Relaxed structures: CdSn2O2Br2

In CdSn2O2Br2, a fraction x of the Sn atoms was replaced by Ge. Every composition used one cell of 7 atoms with 2 of these sites, and the atoms and the lattice relaxed.

CdSnGeO2Br2 (Cm), unstable to distortion according to a learned potential, relaxed in rVV10 (our DFT code):
{"group": "Cm", "cell": {"a": 12.574, "b": 3.767, "c": 8.088, "beta": 125.58}, "sites": [["Br", "2a", 0.0796, 0.5, 0.304], ["Br", "2a", 0.4233, 0, 0.6841], ["Cd", "2a", 0.4922, 0.5, 0.986], ["Ge", "2a", 0.1882, 0, 0.8058], ["O", "2a", 0.2006, 0, 0.0588], ["O", "2a", 0.2937, 0.5, 0.9313], ["Sn", "2a", 0.3224, 0.5, 0.23]]}

CdSnGeO2Br2 (Cm), unstable to distortion according to a learned potential, relaxed in LDA (CP2K):
{"group": "Cm", "cell": {"a": 12.25, "b": 3.658, "c": 7.976, "beta": 126.67}, "sites": [["Br", "2a", 0.0777, 0.5, 0.3167], ["Br", "2a", 0.4177, 0, 0.6964], ["Cd", "2a", 0.009, 0, 0.0154], ["Ge", "2a", 0.3161, 0.5, 0.1955], ["O", "2a", 0.209, 0, 0.0686], ["O", "2a", 0.2977, 0.5, 0.9404], ["Sn", "2a", 0.1727, 0, 0.767]]}

CdGe2O2Br2 (C2/m), unstable to distortion according to a learned potential, relaxed in rVV10 (our DFT code):
{"group": "C2/m", "cell": {"a": 12.571, "b": 3.702, "c": 7.872, "beta": 125.77}, "sites": [["Br", "4i", 0.0753, 0.5, 0.317], ["Cd", "2a", 0, 0, 0], ["Ge", "4i", 0.1845, 0, 0.7962], ["O", "4i", 0.2064, 0, 0.0655]]}

CdGe2O2Br2 (C2/m), unstable to distortion according to a learned potential, relaxed in LDA (CP2K):
{"group": "C2/m", "cell": {"a": 12.228, "b": 3.591, "c": 7.736, "beta": 127.04}, "sites": [["Br", "4i", 0.0762, 0.5, 0.3196], ["Cd", "2a", 0, 0, 0], ["Ge", "4i", 0.179, 0, 0.7927], ["O", "4i", 0.2089, 0, 0.0668]]}
